Relaxed structures: 6H SiC(0001)B on P63/mmc MoS2(0001)

4 cells of SiC(0001)B on 4 of MoS2(0001), with [2-1-10] along [11-20]; the film is strained by +3.3% and +3.3% in the plane and −0.6% along its normal. The learned potential PET-MAD placed the film on the substrate, for up to three pairs of terminations. DFT then relaxed up to 6 Å on each side of the interface, with the rest of the substrate held and the rest of the film rigid, and the same atoms of each slab alone.

The strained slab of 6H SiC(0001)B alone (36 C and 36 Si atoms), relaxed in r2SCAN+rVV10:
72
Lattice="6.3495 0 0 -3.1748 5.4989 0 0 0 34.56" pbc="T T F"
Si -1.573 2.747 6.752
C 4.777 1.037 7.619
C -0.092 3.603 7.619
C 3.296 3.602 7.619
C 1.602 0.914 7.731
Si 1.602 4.58 7.98
Si 0.116 1.772 8.295
Si 3.087 1.772 8.295
Si -1.573 4.698 8.295
C 1.602 4.58 9.998
C 0.005 1.836 10.167
C 3.199 1.836 10.167
C -1.573 4.569 10.167
Si 1.602 2.757 10.726
Si -3.168 5.492 10.726
Si 0.023 5.492 10.726
Si -1.573 2.748 10.754
C -1.573 2.748 12.636
C 1.602 2.748 12.636
C -3.16 5.497 12.636
C 0.015 5.497 12.636
Si 0.015 1.831 13.238
Si 3.189 1.831 13.238
Si -1.573 4.581 13.238
Si 1.602 4.581 13.238
C 0.015 1.831 15.128
C 3.19 1.831 15.128
C -1.573 4.581 15.128
C 1.602 4.581 15.128
Si 1.602 0.915 15.734
Si 4.777 0.915 15.734
Si 0.015 3.664 15.734
Si 3.19 3.664 15.734
C 1.603 0.914 17.623
C 4.778 0.914 17.623
C 0.015 3.664 17.623
C 3.19 3.664 17.623
Si -1.572 2.747 18.235
Si 1.603 2.747 18.235
Si -3.159 5.497 18.235
Si 0.015 5.497 18.235
C -1.572 2.748 20.13
C 1.603 2.748 20.13
C -3.159 5.497 20.13
C 0.015 5.497 20.13
Si 1.603 0.915 20.732
Si 4.777 0.915 20.732
Si 0.015 3.664 20.732
Si 3.19 3.664 20.732
C 1.603 0.915 22.623
C 4.777 0.915 22.623
C 0.015 3.664 22.623
C 3.19 3.664 22.623
Si 0.015 1.831 23.229
Si 3.19 1.831 23.229
Si -1.572 4.581 23.229
Si 1.602 4.581 23.229
C 0.015 1.829 25.129
C 3.189 1.834 25.114
C -1.574 4.583 25.13
C 1.605 4.585 25.13
Si 0.016 0 25.646
Si 3.19 0.036 25.761
Si 1.634 2.732 25.762
Si 4.747 2.73 25.76
C -1.51 2.786 27.608
C 1.543 2.785 27.612
C 0.014 5.429 27.611
C -3.161 5.498 27.633
Si 0.016 1.901 27.812
Si -1.515 4.549 27.81
Si 1.543 4.549 27.81

The interface (36 C, 16 Mo, 32 S and 36 Si atoms), relaxed in r2SCAN+rVV10:
120
Lattice="6.3495 0 0 -3.1748 5.4989 0 0 0 60.48" pbc="T T F"
S 1.586 0.918 7.755
S 4.761 0.918 7.755
S -0.001 3.667 7.755
S 3.174 3.667 7.755
Mo -0.002 1.833 9.311
Mo 3.173 1.833 9.311
Mo -1.59 4.583 9.311
Mo 1.585 4.583 9.311
S 1.585 0.918 10.867
S 4.76 0.918 10.867
S -0.002 3.668 10.867
S 3.173 3.668 10.867
S 0 1.833 13.916
S 3.175 1.833 13.916
S -1.587 4.582 13.916
S 1.587 4.582 13.916
Mo 1.587 0.916 15.472
Mo 4.762 0.916 15.472
Mo 0 3.666 15.472
Mo 3.175 3.666 15.472
S 0 1.833 17.028
S 3.175 1.833 17.028
S -1.587 4.582 17.028
S 1.587 4.582 17.028
S 1.587 0.916 20.118
S 4.762 0.916 20.118
S 0 3.666 20.118
S 3.175 3.666 20.118
Mo 0 1.833 21.673
Mo 3.175 1.833 21.673
Mo -1.587 4.582 21.673
Mo 1.587 4.582 21.673
S 1.587 0.916 23.229
S 4.762 0.916 23.229
S 0 3.666 23.229
S 3.175 3.666 23.229
S 0.027 1.824 26.27
S 3.202 1.825 26.3
S -1.562 4.576 26.27
S 1.616 4.575 26.27
Mo 1.588 0.893 27.835
Mo 4.818 0.893 27.834
Mo 0.027 3.658 27.827
Mo 3.202 3.689 27.835
S 3.204 1.825 29.332
S 0.028 1.825 29.404
S -1.561 4.575 29.404
S 1.615 4.575 29.404
Si 3.218 1.818 31.603
C 3.218 0.12 32.456
C 1.748 2.666 32.457
C 4.688 2.666 32.457
C -3.131 5.483 32.59
Si 0.044 3.65 32.838
Si 1.542 0.849 33.167
Si 4.895 0.849 33.166
Si 3.218 3.753 33.166
C 0.044 3.65 34.857
C 1.632 0.901 35.039
C 4.806 0.901 35.039
C 3.219 3.65 35.039
Si -1.539 2.736 35.578
Si 1.628 2.736 35.578
Si -3.131 5.483 35.616
Si 0.044 5.478 35.578
C -1.543 2.734 37.485
C 1.631 2.734 37.485
C -3.131 5.483 37.485
C 0.044 5.483 37.485
Si 0.044 1.817 38.091
Si 3.219 1.817 38.091
Si -1.543 4.566 38.091
Si 1.631 4.566 38.091
C 0.045 1.817 39.98
C 3.219 1.817 39.98
C -1.543 4.566 39.98
C 1.632 4.566 39.98
Si 1.632 0.9 40.592
Si 4.807 0.9 40.592
Si 0.045 3.65 40.592
Si 3.219 3.65 40.592
C 1.632 0.901 42.487
C 4.807 0.901 42.487
C 0.045 3.65 42.487
C 3.219 3.65 42.487
Si 0.044 1.817 43.089
Si 3.219 1.817 43.089
Si -1.543 4.567 43.089
Si 1.632 4.567 43.089
C 0.044 1.817 44.98
C 3.219 1.817 44.98
C -1.543 4.567 44.98
C 1.632 4.567 44.98
Si -1.543 2.734 45.586
Si 1.632 2.734 45.586
Si -3.131 5.483 45.586
Si 0.044 5.483 45.586
C -1.543 2.733 47.475
C 1.632 2.733 47.475
C -3.131 5.483 47.475
C 0.044 5.483 47.475
Si 1.631 0.9 48.087
Si 4.806 0.9 48.087
Si 0.044 3.65 48.087
Si 3.219 3.65 48.087
C 1.633 0.901 49.996
C 4.804 0.9 49.997
C 0.043 3.649 49.962
C 3.218 3.648 49.997
Si -3.131 5.482 50.516
Si -1.548 2.73 50.606
Si 1.636 2.731 50.608
Si 0.044 5.486 50.607
C -1.471 2.772 52.487
C 1.561 2.771 52.49
C 0.043 5.393 52.488
C -3.132 5.479 52.524
Si 0.045 1.871 52.745
Si -1.497 4.535 52.745
Si 1.583 4.535 52.745

The strained slab of 6H SiC(0001)B alone (36 C and 36 Si atoms), relaxed in r2SCAN+rVV10:
72
Lattice="6.3495 0 0 -3.1748 5.4989 0 0 0 34.56" pbc="T T F"
Si 3.228 1.813 6.714
C 3.228 0.106 7.574
C 1.749 2.668 7.574
C 4.707 2.668 7.574
C -3.122 5.48 7.695
Si 0.053 3.647 7.943
Si 1.537 0.837 8.261
Si 4.918 0.838 8.261
Si 3.228 3.766 8.261
C 0.053 3.647 9.96
C 1.649 0.901 10.136
C 4.808 0.901 10.137
C 3.228 3.637 10.136
Si -1.53 2.732 10.678
Si 1.637 2.732 10.678
Si -3.121 5.479 10.706
Si 0.054 5.475 10.678
C -1.533 2.73 12.581
C 1.641 2.73 12.581
C -3.121 5.479 12.581
C 0.054 5.479 12.581
Si 0.054 1.813 13.187
Si 3.229 1.813 13.187
Si -1.533 4.562 13.187
Si 1.641 4.562 13.187
C 0.055 1.813 15.076
C 3.229 1.813 15.076
C -1.533 4.562 15.076
C 1.642 4.562 15.076
Si 1.642 0.896 15.688
Si 4.817 0.896 15.688
Si 0.055 3.646 15.688
Si 3.229 3.646 15.688
C 1.642 0.897 17.582
C 4.817 0.897 17.582
C 0.055 3.646 17.582
C 3.229 3.646 17.582
Si 0.054 1.813 18.184
Si 3.229 1.813 18.184
Si -1.533 4.563 18.184
Si 1.642 4.563 18.184
C 0.054 1.813 20.075
C 3.229 1.813 20.075
C -1.533 4.563 20.075
C 1.642 4.563 20.075
Si -1.533 2.73 20.681
Si 1.642 2.73 20.681
Si -3.121 5.479 20.681
Si 0.054 5.479 20.681
C -1.533 2.729 22.57
C 1.641 2.729 22.57
C -3.121 5.479 22.57
C 0.054 5.479 22.57
Si 1.641 0.896 23.182
Si 4.816 0.896 23.182
Si 0.054 3.646 23.182
Si 3.229 3.646 23.182
C 1.643 0.897 25.092
C 4.814 0.896 25.092
C 0.053 3.645 25.058
C 3.228 3.644 25.092
Si -3.121 5.478 25.611
Si -1.538 2.726 25.702
Si 1.646 2.727 25.703
Si 0.054 5.481 25.703
C -1.461 2.768 27.582
C 1.571 2.767 27.586
C 0.053 5.389 27.583
C -3.122 5.475 27.619
Si 0.055 1.867 27.841
Si -1.487 4.531 27.84
Si 1.593 4.531 27.841

The interface (36 C, 16 Mo, 32 S and 36 Si atoms), relaxed in r2SCAN+rVV10:
120
Lattice="6.3495 0 0 -3.1748 5.4989 0 0 0 60.48" pbc="T T F"
S 1.586 0.918 7.471
S 4.761 0.918 7.471
S -0.001 3.667 7.471
S 3.174 3.667 7.471
Mo -0.002 1.833 9.026
Mo 3.173 1.833 9.026
Mo -1.59 4.583 9.026
Mo 1.585 4.583 9.026
S 1.585 0.918 10.582
S 4.76 0.918 10.582
S -0.002 3.668 10.582
S 3.173 3.668 10.582
S 0 1.833 13.632
S 3.175 1.833 13.632
S -1.587 4.582 13.632
S 1.587 4.582 13.632
Mo 1.587 0.916 15.187
Mo 4.762 0.916 15.187
Mo 0 3.666 15.187
Mo 3.175 3.666 15.187
S 0 1.833 16.743
S 3.175 1.833 16.743
S -1.587 4.582 16.743
S 1.587 4.582 16.743
S 1.587 0.916 19.833
S 4.762 0.916 19.833
S 0 3.666 19.833
S 3.175 3.666 19.833
Mo 0 1.833 21.389
Mo 3.175 1.833 21.389
Mo -1.587 4.582 21.389
Mo 1.587 4.582 21.389
S 1.587 0.916 22.944
S 4.762 0.916 22.944
S 0 3.666 22.944
S 3.175 3.666 22.944
S -0.007 1.836 26.039
S 3.163 1.836 26.039
S -1.597 4.589 26.04
S 1.578 4.587 26.036
Mo 1.578 0.921 27.6
Mo 4.753 0.918 27.593
Mo -0.007 3.671 27.593
Mo 3.163 3.671 27.593
S -0.013 1.839 29.144
S 3.169 1.839 29.144
S -1.597 4.582 29.144
S 1.578 4.587 29.15
C 0.011 0.027 31.981
C 3.123 0.027 31.98
C 1.567 2.722 31.981
Si 4.742 0.649 32.499
Si 1.567 0.925 32.493
Si 0.219 3.813 32.499
Si 2.915 3.813 32.498
C 1.567 0.925 34.425
C 4.742 0.943 34.389
C -0.034 3.666 34.389
C 3.169 3.667 34.388
Si -0.001 0.02 34.977
Si 3.136 0.02 34.977
Si 1.568 2.736 34.978
Si 4.742 2.759 34.969
C 3.159 0.006 36.881
C 6.325 0.006 36.881
C 1.567 2.763 36.881
C 4.742 2.758 36.872
Si -0.02 1.842 37.478
Si 3.155 1.842 37.478
Si -1.607 4.591 37.478
Si 1.567 4.591 37.478
C -0.019 1.841 39.367
C 3.155 1.841 39.367
C -1.607 4.591 39.367
C 1.568 4.591 39.367
Si 1.568 0.925 39.979
Si 4.743 0.925 39.979
Si -0.019 3.674 39.979
Si 3.155 3.674 39.979
C 1.568 0.925 41.874
C 4.743 0.925 41.874
C -0.019 3.675 41.874
C 3.155 3.675 41.874
Si -0.02 1.842 42.476
Si 3.155 1.842 42.476
Si -1.607 4.591 42.476
Si 1.568 4.591 42.476
C -0.02 1.842 44.366
C 3.155 1.842 44.366
C -1.607 4.591 44.366
C 1.568 4.591 44.366
Si 3.155 0.009 44.973
Si 6.33 0.009 44.973
Si 1.568 2.758 44.973
Si 4.742 2.758 44.973
C 3.155 0.008 46.862
C 6.33 0.008 46.862
C 1.567 2.758 46.862
C 4.742 2.758 46.862
Si 1.567 0.925 47.473
Si 4.742 0.925 47.473
Si -0.02 3.674 47.473
Si 3.155 3.674 47.473
C 1.567 0.925 49.419
C 4.742 0.905 49.372
C -0.003 3.684 49.371
C 3.138 3.684 49.371
Si 4.742 2.756 49.828
Si 3.16 0.005 49.998
Si 6.324 0.005 49.996
Si 1.568 2.765 49.997
C 4.742 2.759 51.612
C 3.17 0 51.982
C 6.314 0.001 51.979
C 1.567 2.775 51.978
Si -0.09 1.884 52.423
Si 3.226 1.885 52.425
Si -1.609 4.51 52.428
Si 1.567 4.591 52.643
C 4.745 2.757 53.296

The strained slab of 6H SiC(0001)B alone (36 C and 36 Si atoms), relaxed in r2SCAN+rVV10:
72
Lattice="6.3495 0 0 -3.1748 5.4989 0 0 0 34.56" pbc="T T F"
C 0.004 0.039 6.614
C 3.111 0.039 6.612
C 1.557 2.73 6.614
Si 4.732 0.639 7.115
Si 1.558 0.936 7.129
Si 0.226 3.834 7.116
Si 2.889 3.833 7.114
C 4.732 0.956 9.004
C -0.049 3.672 9.005
C 3.164 3.672 9.004
C 1.557 0.934 9.056
Si -0.009 0.029 9.592
Si 3.124 0.029 9.591
Si 1.558 2.743 9.591
Si 4.732 2.767 9.589
C 3.151 0.014 11.497
C 6.314 0.014 11.498
C 1.558 2.774 11.498
C 4.732 2.767 11.492
Si -0.03 1.85 12.094
Si 3.145 1.85 12.094
Si -1.617 4.6 12.094
Si 1.558 4.6 12.094
C -0.029 1.85 13.983
C 3.146 1.85 13.983
C -1.616 4.6 13.983
C 1.558 4.6 13.983
Si 1.558 0.934 14.594
Si 4.733 0.934 14.594
Si -0.029 3.683 14.594
Si 3.146 3.683 14.594
C 1.558 0.934 16.489
C 4.733 0.934 16.489
C -0.029 3.683 16.489
C 3.146 3.683 16.489
Si -0.029 1.851 17.091
Si 3.146 1.851 17.091
Si -1.617 4.6 17.091
Si 1.558 4.6 17.091
C -0.029 1.85 18.982
C 3.146 1.85 18.982
C -1.616 4.6 18.982
C 1.558 4.6 18.982
Si 3.146 0.017 19.588
Si 6.32 0.017 19.588
Si 1.558 2.767 19.588
Si 4.733 2.767 19.588
C 3.145 0.017 21.477
C 6.32 0.017 21.477
C 1.558 2.766 21.477
C 4.733 2.766 21.477
Si 1.558 0.933 22.089
Si 4.733 0.933 22.089
Si -0.03 3.683 22.089
Si 3.145 3.683 22.089
C 1.558 0.934 24.035
C 4.732 0.913 23.987
C -0.012 3.693 23.987
C 3.129 3.693 23.987
Si 4.733 2.765 24.444
Si 3.151 0.014 24.614
Si 6.315 0.014 24.612
Si 1.559 2.774 24.612
C 4.732 2.768 26.227
C 3.16 0.009 26.597
C 6.305 0.009 26.594
C 1.557 2.783 26.594
Si -0.1 1.892 27.038
Si 3.216 1.893 27.04
Si -1.618 4.518 27.043
Si 1.558 4.599 27.259
C 4.736 2.766 27.911
